Relaxed surfaces of BaSm2FeTe5 (I4/mcm)

Miller indices refer to the conventional cell with roughly a = 8.6 Å, c = 14.9 Å. A slab's termination, or an adsorbate's site, needn't be the most stable one. Unless it was free, the lattice is the bulk crystal's, which may come from another functional.

A (112) slab (12 Ba, 12 Fe, 24 Sm and 60 Te atoms, net moment 2 μB), relaxed in r2SCAN with the first 48 atoms held:
108
Lattice="15.6758 0 0 3.4502 15.2991 0 0 0 30.1803" pbc="T T F"
Te 10.732 1.277 12.348
Te 4.619 8.926 12.348
Te 14.573 1.376 12.701
Fe 9.152 3.257 12.725
Te 3.679 5.2 12.701
Fe 13.882 7.144 12.678
Te 8.46 9.025 12.701
Fe 3.039 10.907 12.725
Te 13.242 12.85 12.701
Fe 7.769 14.793 12.678
Te 2.738 1.474 13.055
Te 12.301 9.124 13.055
Sm 16.488 3.884 13.644
Sm 10.376 11.533 13.644
Te 13.321 4.878 13.806
Te 16.215 7.196 13.807
Te 7.209 12.528 13.806
Te 10.102 14.845 13.807
Te 6.597 6.458 14.898
Te 16.16 14.108 14.898
Sm 12.464 2.16 15.087
Ba 5.535 2.881 15.088
Ba 10.312 6.704 15.092
Sm 3.383 7.424 15.093
Sm 6.352 9.81 15.087
Ba 15.098 10.53 15.088
Ba 4.199 14.353 15.092
Sm 12.946 15.074 15.093
Te 9.25 3.126 15.282
Te 3.137 10.776 15.282
Te 15.307 2.389 16.373
Te 2.525 4.707 16.375
Te 9.195 10.038 16.373
Te 12.088 12.356 16.375
Sm 15.034 5.701 16.537
Sm 8.921 13.35 16.537
Te 3.546 0.461 17.126
Te 13.109 8.11 17.126
Te 7.386 0.559 17.479
Fe 1.965 2.441 17.502
Te 12.168 4.384 17.479
Fe 6.695 6.327 17.456
Te 16.949 8.209 17.479
Fe 11.528 10.091 17.502
Te 6.055 12.034 17.479
Fe 16.258 13.977 17.456
Te 11.227 0.658 17.832
Te 5.115 8.308 17.832
Te 3.282 14.408 7.668
Te 5.818 2.256 8.002
Te 15.587 9.791 8.039
Te 10.055 2.463 8.434
Te 4.268 10.096 8.359
Sm 7.736 4.31 8.98
Te 7.869 7.646 9.011
Sm 17.553 11.851 8.992
Te 14.604 13.403 9.048
Te 4.72 5.763 9.098
Te 13.761 0.695 9.23
Fe 5.327 8.18 9.64
Fe 11.24 0.639 9.763
Te 13.474 7.29 10.047
Te 10.507 11.406 10.139
Te 7.428 14.902 10.061
Ba 11.148 15.201 10.082
Te 0.909 3.777 10.218
Ba 17.298 7.477 10.201
Sm 13.661 10.706 10.307
Sm 0.869 0.587 10.438
Sm 3.981 2.993 10.403
Ba 6.844 11.379 10.438
Ba 12.849 3.814 10.485
Sm 10.5 8.322 10.597
Te 9.792 5.447 11.575
Te 3.629 13.102 11.556
Te 6.786 3.074 11.742
Sm 6.587 6.413 11.783
Te 16.36 10.678 11.786
Sm 16.149 14.065 11.769
Sm 9.256 3.134 18.411
Te 6.046 4.05 18.445
Sm 3.137 10.746 18.379
Te 18.567 14.185 18.595
Te 8.948 6.516 18.724
Te 15.48 11.799 18.671
Sm 11.93 6.511 19.598
Sm 14.968 8.861 19.624
Sm 5.832 14.145 19.599
Ba 14.074 2.279 19.707
Ba 12.426 13.58 19.683
Sm 5.307 1.369 19.794
Ba 7.851 9.941 19.76
Ba 3.14 5.578 20.045
Te 14.97 5.759 20.072
Te 8.845 13.458 20.05
Te 1.992 1.981 20.158
Te 11.851 9.678 20.246
Fe 4.478 9.078 20.5
Fe 10.701 1.418 20.572
Sm 17.367 12.635 20.984
Te 8.188 1.491 21.097
Te 10.8 4.029 21.192
Sm 7.433 4.787 21.195
Te 17.541 9.444 21.225
Te 4.739 11.726 21.192
Te 6.042 7.435 21.732
Te 15.674 15.006 21.797
Te 5.008 3.341 22.173

A (001) slab (8 Ba, 8 Fe, 16 Sm and 40 Te atoms), relaxed in r2SCAN:
72
Lattice="8.6685 0 0 -0.0396 17.3398 0 0 0 31.0481" pbc="T T F"
Ba 8.556 8.341 8.493
Ba 8.536 17.011 8.493
Fe 5.161 0.843 8.846
Fe 5.141 9.513 8.846
Te 6.908 2.62 9.025
Te 6.889 11.289 9.025
Te 5.466 7.048 9.43
Te 5.446 15.718 9.43
Te 2.768 1.18 9.581
Te 2.748 9.85 9.581
Te 1.004 5.358 9.686
Te 0.984 14.028 9.686
Sm 2.891 7.167 11.489
Sm 2.871 15.836 11.489
Sm 7.274 5.749 11.743
Sm 7.254 14.419 11.743
Te 8.614 0.036 11.811
Sm 5.655 1.386 11.763
Sm 1.445 3.059 11.764
Te 4.361 4.305 11.807
Te 8.595 8.706 11.811
Sm 5.636 10.056 11.763
Sm 1.426 11.729 11.764
Te 4.341 12.975 11.807
Te 7.436 3.095 13.623
Te 7.417 11.765 13.623
Te 2.995 1.304 13.777
Te 1.338 5.732 13.768
Te 5.631 7.385 13.761
Te 2.976 9.974 13.777
Te 1.318 14.402 13.768
Te 5.612 16.055 13.761
Fe 0.005 4.373 15.525
Ba 4.302 4.362 15.474
Fe 4.29 8.658 15.523
Fe -0.015 13.043 15.525
Ba 4.282 13.031 15.474
Fe 4.27 17.328 15.523
Ba 0.013 -0.001 15.574
Ba -0.007 8.669 15.574
Te 1.319 3.057 17.271
Te 7.332 5.646 17.287
Te 2.957 7.299 17.281
Te 1.299 11.727 17.271
Te 7.312 14.316 17.287
Te 2.937 15.969 17.281
Te 5.547 1.266 17.426
Te 5.527 9.936 17.426
Te 8.622 0.056 19.241
Te 4.369 4.325 19.237
Te 8.602 8.725 19.241
Te 4.349 12.995 19.237
Sm 2.869 1.301 19.285
Sm 7.328 2.974 19.285
Sm 5.689 7.282 19.305
Sm 2.849 9.971 19.285
Sm 7.308 11.644 19.285
Sm 5.669 15.952 19.305
Sm 1.404 5.864 19.559
Sm 1.384 14.534 19.559
Te 3.29 7.673 21.363
Te 3.271 16.343 21.363
Te 1.546 3.181 21.467
Te 1.527 11.851 21.467
Te 7.497 5.983 21.618
Te 7.477 14.653 21.618
Te 6.075 1.741 22.023
Te 6.055 10.411 22.023
Fe 7.822 3.518 22.202
Fe 7.803 12.188 22.202
Ba 4.407 4.689 22.555
Ba 4.387 13.359 22.555

A (112) slab (12 Ba, 12 Fe, 24 Sm and 60 Te atoms), relaxed in r2SCAN with the first 48 atoms held:
108
Lattice="15.6758 0 0 3.4502 15.2991 0 0 0 30.5169" pbc="T T F"
Te 6.597 6.458 12.678
Te 16.16 14.108 12.678
Sm 12.464 2.16 12.867
Ba 5.535 2.881 12.867
Ba 10.312 6.704 12.872
Sm 3.383 7.424 12.872
Sm 6.352 9.81 12.867
Ba 15.098 10.53 12.867
Ba 4.199 14.353 12.872
Sm 12.946 15.074 12.872
Te 9.25 3.126 13.061
Te 3.137 10.776 13.061
Te 15.307 2.389 14.152
Te 2.525 4.707 14.154
Te 9.195 10.038 14.152
Te 12.088 12.356 14.154
Sm 15.034 5.701 14.316
Sm 8.921 13.35 14.316
Te 3.546 0.461 14.905
Te 13.109 8.11 14.905
Fe 6.695 6.327 15.235
Fe 16.258 13.977 15.235
Te 7.386 0.559 15.258
Fe 1.965 2.441 15.282
Te 12.168 4.384 15.258
Te 16.949 8.209 15.258
Fe 11.528 10.091 15.282
Te 6.055 12.034 15.258
Te 11.227 0.658 15.612
Te 5.115 8.308 15.612
Sm 9.302 3.067 16.201
Sm 3.189 10.717 16.201
Te 6.135 4.062 16.363
Te 9.029 6.379 16.365
Te 15.698 11.711 16.363
Te 18.592 14.029 16.365
Te 15.086 5.642 17.456
Te 8.973 13.291 17.456
Sm 5.278 1.344 17.645
Ba 14.024 2.064 17.645
Ba 3.125 5.887 17.65
Sm 14.841 8.993 17.645
Ba 7.911 9.714 17.645
Ba 12.688 13.537 17.65
Sm 11.872 6.608 17.65
Sm 5.759 14.258 17.65
Te 2.063 2.31 17.839
Te 11.626 9.96 17.839
Te 7.28 14.966 7.683
Te 15.345 5.492 8.161
Ba 12.389 3.912 8.65
Ba 6.362 11.472 8.742
Sm 1.056 0.343 8.812
Sm 4.281 2.535 8.838
Te 7.044 3.296 9.062
Te 15.986 10.674 9.369
Te 3.333 13.06 9.368
Te 9.747 5.814 9.481
Sm 6.705 6.447 9.764
Sm 15.783 13.665 9.788
Te 3.632 5.213 10.033
Fe 14.248 6.886 10.069
Te 10.737 1.241 10.198
Te 14.483 1.66 10.159
Te 4.591 8.895 10.164
Te 8.385 9.266 10.284
Fe 9.262 3.442 10.437
Fe 2.617 10.668 10.438
Te 12.939 12.911 10.427
Fe 7.791 14.934 10.367
Te 12.543 8.787 10.823
Sm 16.321 4.314 10.878
Te 2.579 1.543 11.164
Sm 10.769 10.993 11.507
Te 9.985 15.082 11.628
Te 7.082 12.738 11.681
Te 13.257 4.995 11.75
Te 16.197 7.304 11.771
Te 8.138 1.464 18.746
Te 11.079 3.773 18.767
Te 5.028 11.329 18.836
Te 2.125 8.985 18.889
Sm 17.017 13.075 19.01
Te 6.081 7.225 19.353
Sm 8.015 4.454 19.639
Te 15.243 15.281 19.694
Fe 15.074 5.326 20.08
Fe 4.319 9.133 20.15
Te 14.847 11.156 20.09
Fe 9.494 13.4 20.079
Te 3.725 14.801 20.233
Te 13.599 7.527 20.319
Fe 10.088 1.882 20.448
Te 9.853 7.108 20.357
Te 7.519 15.172 20.353
Te 5.028 3.555 20.484
Sm 12.003 10.402 20.729
Sm 1.955 2.322 20.752
Te 14.589 2.955 21.036
Te 8.777 11.007 21.149
Te 11.8 13.393 21.148
Te 1.616 5.472 21.455
Sm 4.379 6.233 21.679
Sm 7.604 8.425 21.705
Ba 5.749 12.596 21.775
Ba 11.947 4.856 21.867
Te 8.991 3.277 22.356
Te 4.831 9.101 22.834

A (213) slab (8 Ba, 8 Fe, 16 Sm and 40 Te atoms, net moment 0.3 μB), relaxed in r2SCAN with the first 35 atoms held:
72
Lattice="9.7755 0 0 3.819 19.0241 0 0 0 29.6376" pbc="T T F"
Fe 4.917 8.897 12.534
Te 3.494 13.31 12.495
Ba 6.791 18.421 12.505
Sm 7.857 0.572 12.811
Te 2.343 8.826 12.838
Te 0.835 2.414 13.121
Te 6.271 6.802 13.115
Sm 10.492 15.078 13.178
Te 9.766 11.881 13.278
Te 5.103 2.324 13.436
Sm 9.04 8.685 13.379
Te 3.486 16.961 13.442
Sm 7.856 4.166 13.746
Te 7.414 14.936 13.719
Fe 4.84 14.865 14.023
Ba 2.966 5.341 14.052
Te 6.263 10.453 14.062
Te 9.762 17.822 14.819
Fe 1.089 1.754 15.614
Te 9.441 6.167 15.576
Ba 2.963 11.278 15.586
Te 8.29 1.683 15.918
Sm 7.848 12.454 15.892
Te 10.601 14.295 16.201
Te 6.262 18.683 16.196
Sm 6.664 7.935 16.259
Te 5.938 4.738 16.359
Sm 5.212 1.542 16.46
Te 9.433 9.818 16.523
Te 5.094 14.205 16.517
Te 3.586 7.793 16.8
Sm 7.847 16.047 16.827
Te 2.435 3.31 17.142
Fe 10.787 7.722 17.104
Ba 12.732 17.222 17.132
Te 10.074 5.543 7.973
Te 3.566 13.109 8.744
Ba 7.209 6.658 9.575
Sm 1.791 7.382 9.936
Te 4.511 9.269 9.898
Te 6.16 15.922 9.923
Sm 10.427 3.366 10.114
Te 9.161 9.498 10.108
Te 10.019 13.974 10.069
Te 0.115 0.231 10.175
Te 3.545 4.858 10.322
Sm 12.909 15.767 10.333
Te 7.37 3.078 10.65
Sm 11.679 11.373 10.715
Ba 6.505 12.366 10.703
Te 10.116 17.553 10.948
Fe 8.36 15.613 11.102
Fe 5.529 4.376 11.851
Te 9.781 5.924 11.942
Te 5.922 10.65 17.716
Fe 10.174 12.297 17.82
Ba 8.849 4.293 18.459
Sm 4.092 5.365 18.718
Te 9.401 17.908 18.823
Te 8.291 13.551 19.022
Sm 2.626 0.29 19.198
Te 2.346 11.658 19.382
Sm 5.249 13.15 19.517
Fe 6.928 0.919 19.561
Te 6.602 7.046 19.566
Te 5.645 16.389 19.553
Sm 4.145 9.178 19.721
Te 9.472 1.075 19.849
Te 1.565 7.069 19.777
Te 4.966 2.538 19.932
Ba 8.546 9.953 20.019
Te 5.671 11.001 21.67

A (101) slab (4 Ba, 4 Fe, 8 Sm and 20 Te atoms), relaxed in r2SCAN with the first 14 atoms held:
36
Lattice="8.6685 0 0 -4.3276 8.7654 0 0 0 30.4386" pbc="T T F"
Te -1.303 7.635 12.206
Sm 1.354 1.478 12.648
Te 3.015 8.482 13.666
Te 4.344 2.14 13.823
Te 1.345 4.562 13.98
Sm -1.335 2.801 14.998
Te 5.664 5.409 15.44
Ba 0.015 7.592 15.709
Fe 4.347 7.63 15.682
Te 1.346 1.028 15.983
Sm 3.04 3.631 16.454
Te 5.661 1.853 17.461
Te 0.02 4.279 17.593
Te 3.047 6.705 17.725
Te 5.615 1.046 7.976
Te -2.685 5.468 8.203
Ba 0.068 3.292 8.523
Sm -1.336 8.029 9.165
Fe 5.404 3.211 9.337
Te 1.396 6.369 9.736
Te 0.136 0.127 10.017
Te 3.053 2.515 10.186
Sm 5.714 0.658 11.183
Te -1.428 3.386 11.608
Fe 0.15 5.516 11.813
Ba 4.285 5.587 11.913
Sm 5.712 4.845 18.887
Te -1.429 7.634 18.923
Ba -0.053 1.109 19.295
Fe 4.398 0.884 19.748
Te 3.091 3.176 19.771
Sm 1.386 5.825 20.089
Te -1 4.214 21.437
Te 4.146 6.634 21.392
Sm -1.703 7.047 21.879
Te 0.96 8.557 21.915
